Relaxed structures from a DFT study of one Ta atom on free-standing monolayer 1H-MoS2 with three empty S columns about one ring

They can include metastable forms and reference structures, such as a clean host or a free molecule. Learned potentials proposed many of the starting structures, and made any amorphous part.

A slab (Mo27S48Ta, net moment 3 μB), relaxed in r2SCAN+rVV10:
76
Lattice="14.2758 8.2421 0 -14.2758 8.2421 0 0 0 17" pbc="T T F"
S 0.01 3.404 6.929
S -3.144 3.681 6.891
S 9.525 9.138 6.899
S -3.011 14.719 6.866
S 3.149 3.565 7.007
S 6.367 3.679 7.007
S -1.561 6.33 7.011
S 1.59 6.314 7.024
S -8.014 6.448 6.994
S -4.776 6.432 6.973
S 4.769 6.393 7.011
S 8.003 6.433 7.008
S -11.369 6.569 6.967
S -3.152 9.147 6.995
S 0.007 9.116 7.007
S 3.15 9.138 7.006
S -9.604 9.169 6.98
S -6.349 9.179 6.993
S 6.318 9.16 6.987
S -4.7 11.925 6.992
S -1.52 11.945 6.975
S 7.889 11.919 6.964
S 1.526 11.972 6.981
S 4.671 11.95 7.001
Mo -1.228 15.347 8.269
Mo 0.306 1.585 8.421
Mo -3.203 1.858 8.425
Mo -1.566 4.428 8.518
Mo -4.767 4.58 8.493
Mo -6.376 7.339 8.535
Mo -3.165 7.294 8.541
Mo -9.639 7.372 8.545
Mo 9.665 7.38 8.5
Mo -12.76 7.537 8.548
Mo -11.196 9.988 8.533
Mo -7.946 10.084 8.546
Mo -4.733 10.085 8.549
Mo -1.564 10.071 8.545
Mo 1.566 10.079 8.548
Mo 4.728 10.091 8.547
Mo 7.935 10.073 8.505
Mo -6.287 12.839 8.549
Mo 6.29 12.846 8.528
Mo -3.085 12.89 8.504
Mo 3.061 12.907 8.547
Mo -0.017 12.96 8.504
Mo 1.558 4.43 8.551
Mo 4.765 4.554 8.56
Mo 0.01 7.262 8.56
Mo 3.17 7.288 8.567
Mo 6.376 7.332 8.552
S -3.173 3.597 10.046
Ta 12.732 8.948 9.98
S -2.761 14.86 10.049
S -0.017 3.229 10.106
S 3.14 3.546 10.095
S -6.364 3.675 10.051
S -1.576 6.296 10.078
S 1.578 6.302 10.104
S -8.005 6.439 10.077
S -4.776 6.392 10.076
S 4.783 6.394 10.112
S 8.05 6.454 10.072
S -11.341 6.568 10.134
S -3.149 9.143 10.097
S 0.004 9.128 10.1
S -9.611 9.173 10.097
S -6.349 9.169 10.095
S 3.153 9.156 10.106
S 6.354 9.179 10.087
S 9.603 9.178 10.06
S -7.896 11.914 10.1
S -4.671 11.954 10.083
S -1.516 11.988 10.068
S 1.503 11.995 10.079
S 4.686 11.958 10.082

A slab (Mo27S48Ta, net moment 3 μB), relaxed in r2SCAN+rVV10:
76
Lattice="14.2758 8.2421 0 -14.2758 8.2421 0 0 0 17" pbc="T T F"
S 0.004 3.359 6.942
S -11.299 6.538 6.912
S 11.261 6.521 6.882
S -1.604 11.915 6.898
S 1.611 11.913 6.894
S -3.146 3.571 6.977
S 3.147 3.577 6.973
S -1.588 6.307 6.995
S 1.584 6.313 6.991
S -4.785 6.392 7.004
S 4.783 6.39 6.997
S 7.99 6.446 7.006
S -8.005 6.453 7.022
S -3.184 9.126 6.984
S -0.003 9.108 6.962
S 3.186 9.125 6.976
S -9.598 9.18 7.001
S -6.349 9.169 7.011
S 6.349 9.172 7.002
S 9.588 9.182 6.985
S -7.899 11.913 7.01
S 7.899 11.92 7.01
S -4.699 11.953 7.014
S 4.701 11.959 7.015
Mo 12.688 7.748 8.304
Mo -12.727 7.738 8.374
Mo 0.003 12.77 8.428
Mo 0.093 1.661 8.512
Mo 3.06 1.783 8.52
Mo -1.565 4.431 8.536
Mo 1.569 4.438 8.535
Mo -4.762 4.551 8.549
Mo 4.764 4.553 8.547
Mo -3.171 7.282 8.543
Mo -0.001 7.257 8.524
Mo 3.171 7.284 8.537
Mo -9.653 7.367 8.545
Mo 9.634 7.359 8.522
Mo 11.214 9.994 8.508
Mo -1.584 10.065 8.501
Mo 1.585 10.059 8.496
Mo 4.735 10.089 8.547
Mo -3.047 12.916 8.508
Mo 3.048 12.911 8.514
Mo -7.98 4.613 8.562
Mo 7.98 4.613 8.557
Mo -6.375 7.336 8.567
Mo 6.372 7.336 8.557
Mo -7.943 10.084 8.56
Mo -4.734 10.09 8.553
Mo 7.942 10.085 8.552
S 0.001 9.125 10.049
S 1.529 11.932 10.05
Ta -0.073 14.793 9.974
S 0.013 3.353 10.118
S -3.131 3.544 10.081
S 3.137 3.562 10.09
S -6.367 3.676 10.103
S 6.37 3.68 10.103
S -1.573 6.31 10.075
S 1.575 6.317 10.073
S -4.766 6.387 10.104
S 4.767 6.391 10.098
S -8.027 6.452 10.104
S 8.022 6.453 10.094
S 11.513 6.65 10.073
S -3.146 9.144 10.085
S 3.148 9.142 10.079
S -9.633 9.182 10.089
S -6.343 9.179 10.113
S 6.344 9.179 10.105
S 9.629 9.173 10.076
S -1.526 11.947 10.058
S -4.658 11.977 10.077
S 4.661 11.97 10.078
S 2.765 14.864 10.095

A slab (Mo27S48Ta, net moment 3 μB), relaxed in r2SCAN+rVV10:
76
Lattice="14.2758 8.2421 0 -14.2758 8.2421 0 0 0 17" pbc="T T F"
S 0.016 3.453 6.891
S -3.155 3.677 6.894
S -11.366 6.561 6.929
S 9.513 9.135 6.893
S -2.978 14.746 6.895
S 3.156 3.59 6.988
S -6.389 3.689 6.957
S 6.371 3.687 7.007
S -1.572 6.333 7.012
S 1.586 6.335 7.01
S -4.781 6.438 6.977
S 4.767 6.402 7.003
S 8.005 6.436 7.012
S -8.02 6.462 6.987
S -0.008 9.124 7.007
S 3.142 9.145 6.996
S -9.607 9.182 6.969
S -6.349 9.191 6.997
S -3.161 9.155 7.004
S 6.309 9.163 6.976
S -4.691 11.944 7.012
S -1.531 11.957 6.99
S 1.521 11.97 6.969
S 4.67 11.956 6.987
Mo 0.363 1.609 8.329
Mo -1.211 15.37 8.337
Mo -3.219 1.858 8.426
Mo 3.062 1.772 8.508
Mo -1.568 4.422 8.507
Mo 1.555 4.453 8.529
Mo -7.993 4.615 8.518
Mo -4.771 4.584 8.495
Mo -6.385 7.347 8.536
Mo -3.172 7.297 8.547
Mo 6.37 7.34 8.546
Mo -9.656 7.385 8.528
Mo 9.661 7.389 8.508
Mo -7.953 10.091 8.543
Mo 1.56 10.083 8.543
Mo 4.72 10.097 8.535
Mo 7.92 10.082 8.494
Mo -3.077 12.913 8.532
Mo 0 12.945 8.509
Mo 3.053 12.911 8.528
Mo 1.429 15.645 8.495
Mo 4.763 4.565 8.553
Mo 0.004 7.267 8.556
Mo 3.166 7.297 8.558
Mo -4.737 10.094 8.56
Mo -1.572 10.077 8.554
Mo -6.291 12.847 8.557
Ta -1.457 0.852 9.969
S -6.376 3.681 10.044
S -0.008 3.189 10.078
S -3.173 3.597 10.052
S 3.133 3.556 10.077
S 6.369 3.676 10.1
S -1.577 6.288 10.074
S 1.576 6.309 10.095
S -8.026 6.45 10.068
S -4.786 6.396 10.079
S 4.777 6.402 10.106
S 8.04 6.463 10.074
S 11.507 6.656 10.081
S -3.156 9.145 10.107
S 0.001 9.13 10.1
S -9.633 9.179 10.08
S -6.361 9.175 10.098
S 3.15 9.162 10.097
S 6.343 9.189 10.078
S 9.572 9.192 10.051
S -4.676 11.966 10.097
S -1.513 11.993 10.079
S 1.511 11.993 10.081
S 4.678 11.967 10.067
S 2.893 14.812 10.109

A slab (Mo27S48Ta, net moment 3 μB), relaxed in r2SCAN+rVV10:
76
Lattice="14.2758 8.2421 0 -14.2758 8.2421 0 0 0 17" pbc="T T F"
S 0 3.363 6.929
S -11.284 6.533 6.896
S 11.276 6.53 6.891
S -1.608 11.914 6.893
S 1.608 11.914 6.893
S -3.15 3.574 6.97
S 3.149 3.575 6.969
S -1.588 6.309 6.988
S 1.586 6.31 6.987
S -4.786 6.391 6.998
S 4.784 6.391 6.997
S 7.996 6.449 7.01
S -8 6.451 7.013
S -3.186 9.125 6.977
S -0.001 9.107 6.958
S 3.185 9.125 6.976
S -9.592 9.181 6.99
S -6.349 9.17 7.005
S 6.347 9.171 7.003
S 9.588 9.181 6.988
S -7.898 11.916 7.007
S 7.897 11.917 7.007
S -4.7 11.957 7.012
S 4.699 11.958 7.012
Mo -12.708 7.752 8.34
Mo 12.699 7.753 8.328
Mo 0 12.767 8.426
Mo 0.017 1.66 8.495
Mo 3.064 1.772 8.51
Mo -1.568 4.431 8.529
Mo 1.567 4.432 8.528
Mo -4.764 4.552 8.544
Mo 4.763 4.553 8.544
Mo -3.172 7.282 8.536
Mo -0.001 7.256 8.518
Mo 3.17 7.282 8.535
Mo -9.646 7.364 8.533
Mo 9.641 7.363 8.529
Mo 11.21 10.008 8.508
Mo -4.735 10.09 8.547
Mo -1.586 10.062 8.495
Mo 1.584 10.061 8.494
Mo 4.734 10.09 8.546
Mo -3.047 12.916 8.507
Mo 3.045 12.916 8.509
Mo -7.981 4.614 8.558
Mo 7.98 4.614 8.556
Mo -6.375 7.336 8.56
Mo 6.373 7.336 8.559
Mo -7.942 10.085 8.554
Mo 7.94 10.085 8.553
S -0.001 9.123 10.044
Ta -0.013 14.795 9.969
S 0.002 3.343 10.109
S -3.134 3.552 10.08
S 3.133 3.556 10.082
S -6.369 3.678 10.1
S 6.368 3.679 10.1
S -1.574 6.31 10.068
S 1.573 6.311 10.068
S -4.767 6.389 10.099
S 4.765 6.389 10.097
S -8.026 6.453 10.097
S 8.023 6.453 10.096
S -3.147 9.142 10.079
S 3.146 9.142 10.078
S -9.631 9.179 10.08
S -6.343 9.179 10.107
S 6.342 9.179 10.106
S 9.629 9.177 10.078
S -1.529 11.939 10.052
S 1.528 11.936 10.051
S -4.658 11.975 10.074
S 4.657 11.974 10.074
S -2.758 14.884 10.079
S 2.756 14.879 10.083

A slab (Mo27S48Ta, net moment 3 μB), relaxed in r2SCAN+rVV10:
76
Lattice="14.2758 8.2421 0 -14.2758 8.2421 0 0 0 17" pbc="T T F"
S -0.035 3.477 6.874
S 3.137 3.664 6.9
S -9.529 9.125 6.895
S 2.938 14.762 6.922
S -3.18 3.583 6.979
S 6.366 3.687 6.963
S -1.608 6.342 6.998
S 1.556 6.332 7.011
S -8.026 6.427 7.013
S -4.789 6.394 6.999
S 4.761 6.43 6.986
S 8.001 6.459 6.998
S 11.356 6.556 6.955
S -3.163 9.145 6.995
S -0.01 9.124 7.008
S -6.33 9.158 6.975
S 3.141 9.153 7.011
S 6.327 9.184 7.005
S 9.591 9.174 6.979
S 4.663 11.945 7.024
S 7.881 11.918 7.008
S -4.696 11.953 6.992
S -1.544 11.968 6.976
S 1.504 11.965 7.004
Mo -0.385 1.622 8.284
Mo 3.198 1.845 8.429
Mo 1.199 15.406 8.397
Mo -3.061 1.773 8.505
Mo 1.547 4.42 8.505
Mo -1.579 4.461 8.512
Mo -4.783 4.558 8.549
Mo 4.746 4.574 8.504
Mo 7.969 4.61 8.526
Mo -6.389 7.333 8.544
Mo 6.364 7.341 8.545
Mo -9.673 7.382 8.517
Mo 9.636 7.377 8.542
Mo -7.938 10.077 8.495
Mo -4.743 10.09 8.536
Mo -1.582 10.077 8.546
Mo 7.934 10.085 8.549
Mo -3.081 12.901 8.54
Mo -0.037 12.938 8.526
Mo 3.047 12.915 8.549
Mo -1.391 15.539 8.53
Mo -3.187 7.293 8.553
Mo -0.025 7.263 8.553
Mo 3.15 7.293 8.552
Mo 1.55 10.075 8.56
Mo 4.715 10.091 8.567
Mo 6.272 12.841 8.562
Ta 1.385 0.942 9.978
S 6.354 3.672 10.05
S -9.586 9.189 10.05
S -0.031 3.192 10.059
S -3.148 3.555 10.072
S 3.141 3.58 10.06
S -1.599 6.306 10.088
S 1.553 6.282 10.074
S -4.795 6.394 10.101
S 4.762 6.389 10.086
S 8.003 6.444 10.079
S -8.05 6.456 10.079
S -11.497 6.646 10.1
S -0.022 9.121 10.101
S 3.134 9.141 10.113
S -6.363 9.18 10.078
S -3.172 9.153 10.096
S 6.341 9.172 10.105
S 9.623 9.179 10.079
S 7.89 11.912 10.102
S -4.706 11.954 10.075
S -1.537 11.977 10.093
S 1.488 11.988 10.092
S 4.656 11.963 10.104
S -2.922 14.783 10.126

A slab (Mo27S48Ta, net moment 3 μB), relaxed in r2SCAN+rVV10:
76
Lattice="14.2758 8.2421 0 -14.2758 8.2421 0 0 0 17" pbc="T T F"
S 11.227 6.499 6.868
S 9.532 9.136 6.945
S 3.011 14.734 6.896
S 0.015 3.354 6.952
S 3.162 3.535 7.018
S -3.15 3.597 6.957
S -1.565 6.278 7.044
S 1.585 6.264 7.042
S -7.965 6.424 6.984
S -4.751 6.407 6.99
S 4.767 6.357 7.029
S 7.998 6.415 7.036
S -9.562 9.145 6.968
S -3.137 9.134 7.021
S 0.002 9.08 7.022
S 3.15 9.09 7.007
S 6.323 9.122 6.992
S -6.315 9.174 7.01
S -7.886 11.906 7.031
S -4.659 11.934 7.036
S 1.558 11.93 6.957
S 4.711 11.898 6.98
S 7.905 11.898 6.972
S -1.496 11.952 6.994
Ta -1.221 15.44 8.243
Mo 0.414 1.467 8.359
Mo -4.775 4.562 8.525
Mo -9.593 7.338 8.526
Mo -6.351 7.324 8.544
Mo -12.675 7.382 8.464
Mo 9.621 7.387 8.547
Mo -11.163 9.934 8.522
Mo 1.575 10.047 8.547
Mo 4.732 10.052 8.542
Mo 7.911 10.065 8.527
Mo 6.306 12.822 8.521
Mo -3.034 12.916 8.535
Mo 0.06 12.939 8.493
Mo 3.105 12.855 8.515
Mo -1.586 4.381 8.563
Mo 1.555 4.372 8.563
Mo 4.771 4.522 8.579
Mo 0.01 7.221 8.58
Mo 3.166 7.247 8.58
Mo -3.153 7.273 8.568
Mo 6.368 7.303 8.573
Mo -7.924 10.062 8.557
Mo -4.708 10.079 8.576
Mo -1.548 10.064 8.563
Mo 11.051 10.061 8.558
Mo -6.271 12.828 8.581
Mo -1.459 0.848 9.927
S -0.045 3.109 10.106
S 3.142 3.488 10.101
S -3.212 3.608 10.118
S 1.577 6.249 10.117
S -1.573 6.266 10.109
S -7.983 6.413 10.074
S -4.773 6.383 10.1
S 4.774 6.36 10.132
S 8.028 6.432 10.111
S 11.529 6.731 10.088
S -9.589 9.126 10.095
S -3.128 9.134 10.121
S 0.016 9.104 10.108
S 3.154 9.125 10.107
S -6.33 9.153 10.11
S 6.332 9.156 10.102
S 9.508 9.175 10.12
S -7.886 11.885 10.119
S 4.704 11.921 10.07
S 7.893 11.906 10.071
S -4.631 11.962 10.107
S -1.469 12.002 10.077
S 1.545 11.97 10.073
S 2.983 14.743 10.105

A slab (Mo27S48), relaxed in r2SCAN+rVV10:
75
Lattice="14.2758 8.2421 0 -14.2758 8.2421 0 0 0 17" pbc="T T F"
S 0.021 3.469 6.872
S -3.124 3.64 6.889
S -4.776 6.392 6.95
S 9.628 9.118 6.924
S -1.541 11.849 6.937
S -4.72 11.871 6.95
S -3.012 14.606 6.866
S 3.159 3.536 6.982
S -1.552 6.33 6.968
S 1.621 6.314 6.988
S -8.005 6.415 6.979
S 4.792 6.376 6.992
S 8.024 6.409 6.974
S -11.369 6.586 7
S -9.604 9.148 6.975
S -6.361 9.142 6.967
S -3.165 9.101 6.958
S 0.028 9.097 6.974
S 3.172 9.135 6.992
S 6.358 9.145 6.979
S -7.911 11.894 6.979
S 4.664 11.943 7
S 7.903 11.884 6.958
S 1.512 11.958 6.986
Mo 0.18 1.678 8.409
Mo 9.735 7.308 8.443
Mo -3.072 1.835 8.469
Mo 1.586 4.438 8.514
Mo -1.555 4.457 8.493
Mo 4.773 4.531 8.539
Mo -4.761 4.551 8.48
Mo 0.028 7.247 8.524
Mo -9.612 7.346 8.538
Mo -6.372 7.308 8.517
Mo -3.16 7.263 8.51
Mo 3.19 7.28 8.543
Mo 6.403 7.31 8.531
Mo -11.201 9.972 8.536
Mo -4.745 10.039 8.518
Mo -1.577 10.007 8.512
Mo 7.979 10.049 8.5
Mo -7.94 10.063 8.528
Mo 1.579 10.072 8.532
Mo 4.748 10.075 8.537
Mo -6.284 12.809 8.512
Mo -3.072 12.795 8.457
Mo -0.073 12.825 8.506
Mo 6.301 12.82 8.52
Mo 3.041 12.906 8.546
Mo -12.675 7.679 8.603
Mo 12.757 8.665 9.651
S -2.594 14.789 9.832
S -3.144 3.596 10.043
S 8.096 6.424 10.029
S 9.676 9.111 10.044
S -4.681 11.909 10.047
S 7.934 11.885 10.044
S -0.007 3.297 10.066
S 3.142 3.544 10.086
S -1.561 6.302 10.054
S 1.599 6.298 10.074
S -7.983 6.409 10.07
S -4.767 6.366 10.055
S 4.803 6.376 10.088
S -11.31 6.571 10.134
S -6.35 9.138 10.076
S -3.163 9.095 10.069
S 0.012 9.097 10.072
S 3.169 9.141 10.085
S -9.594 9.163 10.087
S 6.388 9.156 10.07
S -7.888 11.897 10.075
S -1.567 11.856 10.059
S 4.684 11.943 10.07
S 1.485 11.964 10.068
